Relaxed crystal structures

Cu2MoTe5 (P-6m2), relaxed in r2SCAN+rVV10:
{"group": "P-6m2", "cell": {"a": 3.571, "c": 17.828}, "sites": [["Cu", "2g", 0, 0, 0.3952], ["Mo", "1c", "1/3", "2/3", 0], ["Te", "1f", "2/3", "1/3", 0.5], ["Te", "2h", "1/3", "2/3", 0.3043], ["Te", "2i", "2/3", "1/3", 0.1001]]}

Cu2MoTe5 (P1), relaxed in r2SCAN+rVV10:
{"group": "P1", "cell": {"a": 6.265, "b": 7.212, "c": 18.962, "alpha": 83.97, "beta": 85.23, "gamma": 89.94}, "sites": [["Mo", "1a", 0, 0, 0], ["Mo", "1a", -0.0126, 0.4889, 0.0011], ["Mo", "1a", 0.4994, 0.2368, 0.0024], ["Mo", "1a", 0.4882, 0.7471, 0.0013], ["Te", "1a", 0.302, -0.0336, 0.0976], ["Te", "1a", 0.3009, 0.4654, 0.0937], ["Te", "1a", 0.8053, 0.2142, 0.097], ["Te", "1a", 0.8043, 0.7228, 0.0927], ["Te", "1a", 0.3536, 0.0221, 0.9055], ["Te", "1a", 0.3491, 0.5138, 0.9097], ["Te", "1a", 0.8503, 0.2701, 0.9047], ["Te", "1a", 0.8487, 0.7712, 0.9088], ["Te", "1a", -0.0081, 0.4747, 0.27], ["Te", "1a", 0.5632, 0.4592, 0.2539], ["Te", "1a", 0.2584, 0.872, 0.356], ["Te", "1a", 0.756, 0.9122, 0.3383], ["Te", "1a", -0.0258, 0.4019, 0.4445], ["Te", "1a", 0.4799, 0.3995, 0.449], ["Te", "1a", 0.2038, 0.8364, 0.5587], ["Te", "1a", 0.6976, 0.8343, 0.5526], ["Te", "1a", -0.0662, 0.3642, 0.6442], ["Te", "1a", 0.4241, 0.3236, 0.6644], ["Te", "1a", 0.1949, 0.7754, 0.7435], ["Te", "1a", 0.6291, 0.7618, 0.7387], ["Cu", "1a", 0.0442, 0.1719, 0.3416], ["Cu", "1a", 0.4704, 0.1831, 0.3419], ["Cu", "1a", 0.2371, 1.0931, 0.4542], ["Cu", "1a", 0.7216, 1.0943, 0.4458], ["Cu", "1a", -0.0589, 0.1391, 0.5483], ["Cu", "1a", 0.4656, 0.1424, 0.556], ["Cu", "1a", 0.1426, 1.0591, 0.6601], ["Cu", "1a", 0.7135, 1.0577, 0.6616]]}

Cu2MoTe5 (P1), relaxed in r2SCAN+rVV10:
{"group": "P1", "cell": {"a": 6.297, "b": 12.632, "c": 19.259, "alpha": 82.89, "beta": 95.25, "gamma": 76.59}, "sites": [["Mo", "1a", 0, 0, 0], ["Mo", "1a", 0.4302, 0.1451, -0.0001], ["Mo", "1a", 0.8609, 0.2865, 0.0018], ["Mo", "1a", 0.2888, 0.4297, 0.0007], ["Mo", "1a", 0.7181, 0.5721, 0.0005], ["Mo", "1a", 0.1425, 0.715, 0], ["Mo", "1a", 0.5735, 0.8586, -0.0014], ["Te", "1a", 0.3686, -0.0217, 0.0923], ["Te", "1a", 0.7986, 0.1204, 0.0949], ["Te", "1a", 0.2295, 0.2635, 0.0948], ["Te", "1a", 0.6561, 0.4078, 0.0952], ["Te", "1a", 0.0851, 0.5493, 0.0947], ["Te", "1a", 0.5107, 0.6942, 0.0929], ["Te", "1a", 0.9394, 0.8347, 0.0943], ["Te", "1a", 0.2944, 0.0238, 0.9058], ["Te", "1a", 0.7272, 0.1659, 0.907], ["Te", "1a", 0.1515, 0.3094, 0.9067], ["Te", "1a", 0.5857, 0.4497, 0.9073], ["Te", "1a", 0.0118, 0.5929, 0.9057], ["Te", "1a", 0.4383, 0.7352, 0.906], ["Te", "1a", 0.8683, 0.8787, 0.9047], ["Te", "1a", 0.0193, 0.2664, 0.2836], ["Te", "1a", 0.5233, 0.2709, 0.2906], ["Te", "1a", -0.1474, 0.6016, 0.2802], ["Te", "1a", 0.3564, 0.5972, 0.2881], ["Te", "1a", 0.6829, 0.9442, 0.2804], ["Te", "1a", 0.1851, 0.9324, 0.2824], ["Cu", "1a", 0.1507, 0.0769, 0.3685], ["Cu", "1a", 0.6231, 0.0853, 0.3718], ["Cu", "1a", -0.0059, 0.4158, 0.368], ["Cu", "1a", 0.4452, 0.4154, 0.3746], ["Cu", "1a", 0.7815, 0.754, 0.3623], ["Cu", "1a", 0.3192, 0.7472, 0.3686], ["Cu", "1a", 0.843, 0.2379, 0.4013], ["Cu", "1a", 0.294, 0.2374, 0.4042], ["Cu", "1a", 0.6724, 0.575, 0.3982], ["Cu", "1a", 0.1236, 0.5829, 0.3984], ["Cu", "1a", 0.488, 0.91, 0.3957], ["Cu", "1a", -0.0304, 0.9091, 0.3939], ["Te", "1a", -0.0721, 0.0473, 0.486], ["Te", "1a", 0.4368, 0.0463, 0.4905], ["Te", "1a", 0.754, 0.3898, 0.4856], ["Te", "1a", 0.2773, 0.3852, 0.4942], ["Te", "1a", 0.5962, 0.7272, 0.4859], ["Te", "1a", 0.1079, 0.729, 0.4844], ["Cu", "1a", 0.105, 0.2123, 0.5187], ["Cu", "1a", -0.0514, 0.5524, 0.511], ["Te", "1a", 0.0483, 0.1888, 0.6509], ["Te", "1a", -0.0245, 0.5182, 0.6462], ["Te", "1a", 0.0077, 0.8369, 0.6631], ["Te", "1a", 0.3889, 0.2285, 0.7392], ["Te", "1a", 0.3375, 0.5672, 0.7181], ["Te", "1a", 0.3984, 0.9152, 0.73], ["Te", "1a", 0.7207, 0.033, 0.6945], ["Te", "1a", 0.6571, 0.3725, 0.6919], ["Te", "1a", 0.676, 0.7196, 0.6943]]}

Cu2Te3 (P-3m1), no spin, relaxed in r2SCAN+rVV10:
{"group": "P-3m1", "cell": {"a": 3.915, "c": 8.76}, "sites": [["Te", "1a", 0, 0, 0], ["Te", "2d", "1/3", "2/3", 0.2776], ["Cu", "2d", "1/3", "2/3", 0.5738]]}

Cu2MoTe4 (P3m1), no spin, relaxed in r2SCAN+rVV10:
{"group": "P3m1", "cell": {"a": 3.69, "c": 14.585}, "sites": [["Mo", "1b", "1/3", "2/3", 0], ["Te", "1c", "2/3", "1/3", 0.1196], ["Te", "1c", "2/3", "1/3", 0.8806], ["Te", "1b", "1/3", "2/3", 0.3602], ["Cu", "1b", "1/3", "2/3", 0.5425], ["Cu", "1a", 0, 0, 0.4553], ["Te", "1a", 0, 0, 0.6377]]}

Cu2MoTe5 (P-1), relaxed in r2SCAN+rVV10:
{"group": "P-1", "cell": {"a": 6.207, "b": 7.039, "c": 39.391, "alpha": 93.85, "beta": 89.59, "gamma": 90}, "sites": [["Cu", "2i", 0.119, 0.0542, 0.026], ["Cu", "2i", 0.6272, 0.0495, 0.0254], ["Cu", "2i", 0.3666, 0.9867, 0.0769], ["Cu", "2i", 0.877, 0.9843, 0.077], ["Cu", "2i", 0.1189, 0.0898, 0.1294], ["Cu", "2i", 0.6238, 0.0899, 0.1267], ["Cu", "2i", 0.3873, 1.0216, 0.1782], ["Cu", "2i", 0.8393, 1.0158, 0.1784], ["Te", "2i", 0.3743, 0.7361, 0.0256], ["Te", "2i", 0.8745, 0.7335, 0.0252], ["Te", "2i", 0.1215, 0.3032, 0.078], ["Te", "2i", 0.621, 0.3014, 0.076], ["Te", "2i", 0.367, 0.7691, 0.1272], ["Te", "2i", 0.8712, 0.7661, 0.1272], ["Te", "2i", 0.1196, 0.3137, 0.1842], ["Te", "2i", 0.622, 0.3335, 0.1792], ["Te", "2i", 0.3616, 0.8032, 0.2272], ["Te", "2i", 0.8726, 0.8184, 0.2305], ["Te", "2i", 0.9038, 0.1305, 0.2768], ["Te", "2i", 0.358, 0.0551, 0.2846], ["Mo", "2i", 0.3369, -0.0355, 0.4099], ["Mo", "2i", 0.3389, 0.4699, 0.41], ["Mo", "2i", 0.8342, 0.2159, 0.4099], ["Mo", "2i", 0.8392, 0.7147, 0.41], ["Te", "2i", 0.6709, -0.0533, 0.3646], ["Te", "2i", 0.6716, 0.4487, 0.364], ["Te", "2i", 0.1715, 0.202, 0.3652], ["Te", "2i", 0.1716, 0.6996, 0.3639], ["Te", "2i", 0.667, -0.018, 0.4555], ["Te", "2i", 0.6676, 0.4833, 0.4556], ["Te", "2i", 0.167, 0.2341, 0.4552], ["Te", "2i", 0.1673, 0.7342, 0.4558]]}

Cu2MoTe5 (P-1), relaxed in r2SCAN+rVV10:
{"group": "P-1", "cell": {"a": 6.201, "b": 9.268, "c": 39.424, "alpha": 93.77, "beta": 87.15, "gamma": 70.11}, "sites": [["Cu", "2i", 0.0958, 0.0403, 0.026], ["Cu", "2i", 0.5984, 0.0394, 0.0255], ["Cu", "2i", 0.2376, 0.2316, 0.0623], ["Cu", "2i", 0.7401, 0.2318, 0.0612], ["Cu", "2i", 0.9222, 0.3104, 0.1135], ["Cu", "2i", 0.4437, 0.3088, 0.1127], ["Cu", "2i", 0.0811, 0.4903, 0.1496], ["Cu", "2i", 0.5709, 0.5009, 0.1492], ["Cu", "2i", 0.75, 0.5801, 0.2005], ["Cu", "2i", 0.2812, 0.5731, 0.2012], ["Te", "2i", 0.2487, 0.251, 0.9971], ["Te", "2i", 0.7499, 0.2494, 0.996], ["Te", "2i", 0.0867, 0.0223, 0.0917], ["Te", "2i", 0.5856, 0.0199, 0.0907], ["Te", "2i", 0.0845, 0.5213, 0.0852], ["Te", "2i", 0.5845, 0.5232, 0.0841], ["Te", "2i", 0.929, 0.2892, 0.1788], ["Te", "2i", 0.4261, 0.2818, 0.1774], ["Te", "2i", 0.9318, 0.7749, 0.1706], ["Te", "2i", 0.4188, 0.7863, 0.1741], ["Te", "2i", 0.7557, 0.6, 0.2645], ["Te", "2i", 0.2128, 0.5521, 0.265], ["Te", "2i", 0.8055, 0.0258, 0.2415], ["Te", "2i", 0.1899, 0.9017, 0.2782], ["Te", "2i", 0.3768, 0.1572, 0.2747], ["Mo", "2i", 0.3809, -0.0364, 0.4095], ["Mo", "2i", 0.7768, 0.164, 0.4097], ["Mo", "2i", 0.1815, 0.3656, 0.4098], ["Mo", "2i", 0.5817, 0.5628, 0.4098], ["Mo", "2i", 0.9792, 0.7646, 0.4094], ["Te", "2i", 0.7342, -0.0539, 0.3634], ["Te", "2i", 0.1318, 0.1484, 0.3646], ["Te", "2i", 0.5357, 0.3467, 0.3636], ["Te", "2i", 0.9359, 0.5456, 0.3637], ["Te", "2i", 0.3375, 0.7446, 0.3639], ["Te", "2i", 0.6869, -0.0178, 0.4555], ["Te", "2i", 0.087, 0.1826, 0.4553], ["Te", "2i", 0.488, 0.3826, 0.4558], ["Te", "2i", 0.8882, 0.5835, 0.4555], ["Te", "2i", 0.2873, 0.7826, 0.4553]]}

Cu2MoTe5 (P2), relaxed in r2SCAN+rVV10:
{"group": "P2", "cell": {"a": 5.711, "b": 5.719, "c": 22.137, "beta": 93.56}, "sites": [["Cu", "1a", 0, 0, 0], ["Cu", "1c", 0.5, 0.5, 0], ["Cu", "2e", 0.0647, 0.0004, 0.2666], ["Cu", "2e", 0.436, 0.5009, 0.7334], ["Mo", "1a", 0, 0.5, 0], ["Mo", "2e", 0.4356, 0.0004, 0.7332], ["Te", "1b", 0, 0.5551, 0.5], ["Te", "2e", 0.1669, 0.2533, 0.6628], ["Te", "2e", 0.2014, 0.7491, 0.8044], ["Te", "2e", 0.2346, 0.2484, 0.929], ["Te", "2e", 0.2688, 0.7516, 0.071], ["Te", "2e", 0.2963, 0.252, 0.1956], ["Te", "2e", 0.316, 0.237, 0.4575], ["Te", "2e", 0.3295, 0.7489, 0.3377]]}

Cu2MoTe4 (I-42m), no spin, relaxed in r2SCAN+rVV10:
{"group": "I-42m", "cell": {"a": 5.726, "c": 11.769}, "sites": [["Mo", "2a", 0, 0, 0], ["Cu", "4c", 0, 0.5, 0], ["Te", "8i", 0.2514, 0.2514, 0.1331]]}

Cu2MoTe5 (P2), relaxed in r2SCAN+rVV10:
{"group": "P2", "cell": {"a": 6.17, "b": 7.09, "c": 40.215, "beta": 90.27}, "sites": [["Cu", "1a", 0, 0.96, 0], ["Cu", "1c", 0.5, 0.9586, 0], ["Te", "2e", 0.2493, 0.2761, 0.0002], ["Cu", "2e", 0.2569, 0.0429, 0.05], ["Cu", "2e", 0.7451, 0.0483, 0.05], ["Te", "2e", 0.0013, 0.7296, 0.0499], ["Te", "2e", 0.5016, 0.7251, 0.0492], ["Cu", "2e", -0.0054, 0.9644, 0.0993], ["Cu", "2e", 0.5135, 0.9515, 0.0994], ["Te", "2e", 0.2507, 0.2748, 0.0993], ["Te", "2e", 0.7494, 0.2782, 0.1008], ["Cu", "2e", 0.2724, 0.0356, 0.1478], ["Cu", "2e", 0.731, 0.0441, 0.1511], ["Te", "2e", -0.0028, 0.736, 0.1492], ["Te", "2e", 0.5026, 0.7241, 0.1499], ["Cu", "2e", 0.0132, 0.987, 0.1971], ["Te", "2e", 0.2754, 0.2773, 0.1941], ["Te", "2e", 0.7263, 0.2541, 0.2033], ["Te", "2e", 0.1143, 0.7437, 0.2404], ["Te", "2e", 0.4378, 0.9221, 0.2797], ["Te", "2e", 0.7599, 0.6609, 0.2825], ["Mo", "2e", 0.3299, 0.9459, 0.4118], ["Mo", "2e", 0.33, 0.4455, 0.4121], ["Mo", "2e", 0.8318, 0.1968, 0.4122], ["Mo", "2e", 0.8307, 0.6959, 0.4118], ["Te", "2e", 0.6635, 0.9479, 0.3678], ["Te", "2e", 0.6612, 0.4452, 0.3676], ["Te", "2e", 0.162, 0.196, 0.3672], ["Te", "2e", 0.1621, 0.6951, 0.3673], ["Te", "2e", 0.6646, 0.9459, 0.4564], ["Te", "2e", 0.6647, 0.4467, 0.4566], ["Te", "2e", 0.1656, 0.1955, 0.4566], ["Te", "2e", 0.1646, 0.6961, 0.4564]]}

Cu2MoTe5 (P1), relaxed in r2SCAN+rVV10:
{"group": "P1", "cell": {"a": 6.246, "b": 7.06, "c": 37.474, "alpha": 90.14, "beta": 91.01, "gamma": 89.99}, "sites": [["Cu", "1a", 0.125, 0.042, 0.027], ["Cu", "1a", 0.6172, 0.0379, 0.0267], ["Cu", "1a", 0.3719, 0.9565, 0.0804], ["Cu", "1a", 0.8818, 0.9573, 0.08], ["Cu", "1a", 0.1309, 0.0399, 0.1351], ["Cu", "1a", 0.6335, 0.0398, 0.1322], ["Cu", "1a", 0.4103, 0.9597, 0.1866], ["Cu", "1a", 0.8655, 0.9591, 0.1867], ["Cu", "1a", 0.8677, 0.9575, 0.9734], ["Cu", "1a", 0.3635, 0.9548, 0.9731], ["Cu", "1a", 0.6054, 0.0379, 0.9195], ["Cu", "1a", 0.1144, 0.0393, 0.9198], ["Cu", "1a", 0.8588, 0.9533, 0.8681], ["Cu", "1a", 0.3494, 0.9545, 0.8656], ["Cu", "1a", 0.6289, 0.0272, 0.8132], ["Cu", "1a", 0.0666, 0.0254, 0.8125], ["Te", "1a", 0.3708, 0.7238, 0.0266], ["Te", "1a", 0.8713, 0.7252, 0.0266], ["Te", "1a", 0.1265, 0.272, 0.0815], ["Te", "1a", 0.6273, 0.2711, 0.0796], ["Te", "1a", 0.3803, 0.7217, 0.1333], ["Te", "1a", 0.8845, 0.7215, 0.1331], ["Te", "1a", 0.1376, 0.2434, 0.1925], ["Te", "1a", 0.6381, 0.268, 0.1863], ["Te", "1a", 0.6157, 0.27, 0.9731], ["Te", "1a", 0.1151, 0.272, 0.9732], ["Te", "1a", 0.8592, 0.7222, 0.9205], ["Te", "1a", 0.3604, 0.7227, 0.9194], ["Te", "1a", 0.5983, 0.2691, 0.866], ["Te", "1a", 0.1097, 0.2704, 0.8659], ["Te", "1a", 0.8451, 0.7163, 0.8148], ["Te", "1a", 0.3491, 0.7436, 0.8102], ["Te", "1a", 0.1287, 0.2809, 0.7677], ["Te", "1a", 0.557, 0.2649, 0.765], ["Te", "1a", 0.3908, 0.7087, 0.2351], ["Te", "1a", 0.8923, 0.7075, 0.2344], ["Te", "1a", 0.8893, -0.13, 0.3028], ["Te", "1a", 0.396, 0.8844, 0.3027], ["Te", "1a", 0.4244, 0.2829, 0.2889], ["Te", "1a", 0.8636, 0.2969, 0.3039], ["Mo", "1a", 0.3324, -0.0195, 0.4431], ["Mo", "1a", 0.334, 0.4792, 0.4431], ["Mo", "1a", 0.834, 0.2327, 0.4427], ["Mo", "1a", 0.8326, 0.73, 0.4429], ["Te", "1a", 0.6597, -0.0192, 0.3955], ["Te", "1a", 0.6587, 0.4814, 0.395], ["Te", "1a", 0.1614, 0.2291, 0.3953], ["Te", "1a", 0.1602, 0.7286, 0.3957], ["Te", "1a", 0.6707, -0.0177, 0.4904], ["Te", "1a", 0.6705, 0.4812, 0.4907], ["Te", "1a", 0.1694, 0.2309, 0.4908], ["Te", "1a", 0.1696, 0.7304, 0.4907], ["Mo", "1a", 0.6861, -0.0206, 0.6316], ["Mo", "1a", 0.6878, 0.4853, 0.6315], ["Mo", "1a", 0.1897, 0.2322, 0.6316], ["Mo", "1a", 0.183, 0.734, 0.631], ["Te", "1a", 0.3503, -0.0176, 0.5837], ["Te", "1a", 0.3504, 0.4824, 0.5838], ["Te", "1a", 0.8507, 0.2316, 0.5843], ["Te", "1a", 0.8484, 0.7321, 0.5834], ["Te", "1a", 0.3592, -0.0193, 0.6792], ["Te", "1a", 0.3593, 0.4872, 0.6786], ["Te", "1a", 0.8602, 0.2323, 0.6786], ["Te", "1a", 0.8602, 0.7333, 0.6798]]}

Cu2MoTe5 (P1), relaxed in r2SCAN+rVV10:
{"group": "P1", "cell": {"a": 6.214, "b": 9.299, "c": 39.701, "alpha": 92.64, "beta": 88.36, "gamma": 70.26}, "sites": [["Cu", "1a", 0.11, 0.03, 0.0253], ["Cu", "1a", 0.612, 0.0347, 0.0246], ["Cu", "1a", 0.2509, 0.2155, 0.0614], ["Cu", "1a", 0.7716, 0.219, 0.0606], ["Cu", "1a", 0.9547, 0.2874, 0.1135], ["Cu", "1a", 0.4745, 0.2914, 0.1098], ["Cu", "1a", 0.1144, 0.4672, 0.1465], ["Cu", "1a", 0.617, 0.4778, 0.1493], ["Cu", "1a", 0.8488, 0.5528, 0.1989], ["Cu", "1a", 0.2959, 0.5419, 0.1975], ["Cu", "1a", 0.9093, 0.9606, 0.9741], ["Cu", "1a", 0.4037, 0.9608, 0.9743], ["Cu", "1a", 0.7546, 0.7781, 0.9379], ["Cu", "1a", 0.2552, 0.7775, 0.9378], ["Cu", "1a", 0.051, 0.7055, 0.8865], ["Cu", "1a", 0.5498, 0.7065, 0.8864], ["Cu", "1a", 0.9004, 0.5185, 0.8525], ["Cu", "1a", 0.4016, 0.5192, 0.8526], ["Cu", "1a", 0.2081, 0.4274, 0.8045], ["Cu", "1a", 0.7029, 0.4276, 0.8043], ["Te", "1a", 0.2584, 0.2461, 0.9968], ["Te", "1a", 0.758, 0.2465, 0.9962], ["Te", "1a", 0.1145, 1.0023, 0.0905], ["Te", "1a", 0.6132, 1.0041, 0.0887], ["Te", "1a", 0.1141, 0.5004, 0.0827], ["Te", "1a", 0.6128, 0.5056, 0.0836], ["Te", "1a", -0.0347, 0.2663, 0.1796], ["Te", "1a", 0.4741, 0.2513, 0.1727], ["Te", "1a", -0.0231, 0.7558, 0.1683], ["Te", "1a", 0.465, 0.7569, 0.1747], ["Te", "1a", 0.758, 0.7484, 0.0027], ["Te", "1a", 0.2599, 0.7453, 0.0025], ["Te", "1a", 0.9032, -0.011, 0.9094], ["Te", "1a", 0.4037, -0.0099, 0.9097], ["Te", "1a", 0.9022, 0.4931, 0.9168], ["Te", "1a", 0.4029, 0.4924, 0.9166], ["Te", "1a", 1.0535, 0.7213, 0.8207], ["Te", "1a", 0.5548, 0.7216, 0.8205], ["Te", "1a", 1.0494, 0.2304, 0.8346], ["Te", "1a", 0.5498, 0.2308, 0.8351], ["Te", "1a", 0.0421, 0.5659, 0.3019], ["Te", "1a", 0.4242, 0.4528, 0.2559], ["Te", "1a", 0.6813, 0.6666, 0.2585], ["Te", "1a", 0.7377, 0.9854, 0.2396], ["Te", "1a", 1.0783, -0.0596, 0.2856], ["Te", "1a", 0.3003, 1.1489, 0.2746], ["Te", "1a", 0.2433, 0.3768, 0.7407], ["Te", "1a", 0.7456, 0.3743, 0.7404], ["Te", "1a", 0.404, 0.0633, 0.7378], ["Te", "1a", 0.9034, 0.061, 0.7388], ["Mo", "1a", 0.2108, 0.0487, 0.422], ["Mo", "1a", 0.6107, 0.2472, 0.422], ["Mo", "1a", 0.01, 0.4474, 0.4219], ["Mo", "1a", 0.4061, 0.6477, 0.4226], ["Mo", "1a", 0.8089, 0.8498, 0.4222], ["Te", "1a", 0.5567, 0.0358, 0.3764], ["Te", "1a", -0.044, 0.2362, 0.3765], ["Te", "1a", 0.3566, 0.4356, 0.3769], ["Te", "1a", 0.7499, 0.6377, 0.3778], ["Te", "1a", 0.1564, 0.8362, 0.3773], ["Te", "1a", 0.5265, 0.061, 0.4675], ["Te", "1a", -0.0732, 0.2605, 0.4673], ["Te", "1a", 0.3261, 0.4589, 0.4676], ["Te", "1a", 0.7264, 0.6604, 0.4674], ["Te", "1a", 0.1256, 0.8618, 0.4676], ["Mo", "1a", 0.4867, 0.0953, 0.6009], ["Mo", "1a", -0.114, 0.2966, 0.6008], ["Mo", "1a", 0.2857, 0.4962, 0.6011], ["Mo", "1a", 0.6858, 0.6959, 0.6009], ["Mo", "1a", 0.086, 0.8962, 0.6011], ["Te", "1a", 0.169, 0.0836, 0.5557], ["Te", "1a", 0.5686, 0.2838, 0.5557], ["Te", "1a", -0.0307, 0.484, 0.5557], ["Te", "1a", 0.3686, 0.6837, 0.5558], ["Te", "1a", 0.7697, 0.8833, 0.5557], ["Te", "1a", 0.1399, 0.1093, 0.6461], ["Te", "1a", 0.541, 0.3069, 0.6461], ["Te", "1a", -0.0605, 0.5084, 0.6463], ["Te", "1a", 0.3399, 0.7083, 0.6466], ["Te", "1a", 0.7404, 0.9071, 0.6462]]}

Cu2MoTe5 (P-1), relaxed in r2SCAN+rVV10:
{"group": "P-1", "cell": {"a": 7.058, "b": 7.443, "c": 16.448, "alpha": 83.68, "beta": 83.21, "gamma": 74.87}, "sites": [["Cu", "2i", 0.1249, 0.1987, 0.0784], ["Cu", "2i", 0.129, 0.6998, 0.0738], ["Cu", "2i", 0.3678, 0.4048, 0.0191], ["Cu", "2i", 0.3696, 0.9015, 0.019], ["Mo", "2i", 0.0735, 0.1246, 0.5563], ["Mo", "2i", 0.0884, 0.5623, 0.5579], ["Te", "2i", 0.1457, 0.0758, 0.7241], ["Te", "2i", 0.1541, 0.491, 0.7259], ["Te", "2i", 0.1714, 0.1107, 0.3948], ["Te", "2i", 0.2134, 0.5897, 0.3948], ["Te", "2i", 0.2177, 0.4062, 0.1766], ["Te", "2i", 0.2227, 0.897, 0.1766], ["Te", "2i", 0.2712, 0.1997, 0.9247], ["Te", "2i", 0.2768, 0.7007, 0.9202], ["Te", "2i", 0.3517, 0.7748, 0.5852], ["Te", "2i", 0.3952, 0.2522, 0.5679]]}

MoTe3 (P-1), no spin, relaxed in r2SCAN+rVV10:
{"group": "P-1", "cell": {"a": 7.404, "b": 7.218, "c": 9.043, "alpha": 78.48, "beta": 84.57, "gamma": 76.16}, "sites": [["Mo", "2i", 0.0837, 0.1068, 0.6053], ["Mo", "2i", 0.0915, 0.556, 0.6053], ["Te", "2i", 0.1705, 0.0032, 0.9125], ["Te", "2i", 0.1721, 0.4633, 0.9144], ["Te", "2i", 0.1591, 0.1328, 0.3099], ["Te", "2i", 0.1885, 0.6208, 0.3055], ["Te", "2i", 0.3661, 0.7522, 0.6541], ["Te", "2i", 0.393, 0.2436, 0.6285]]}
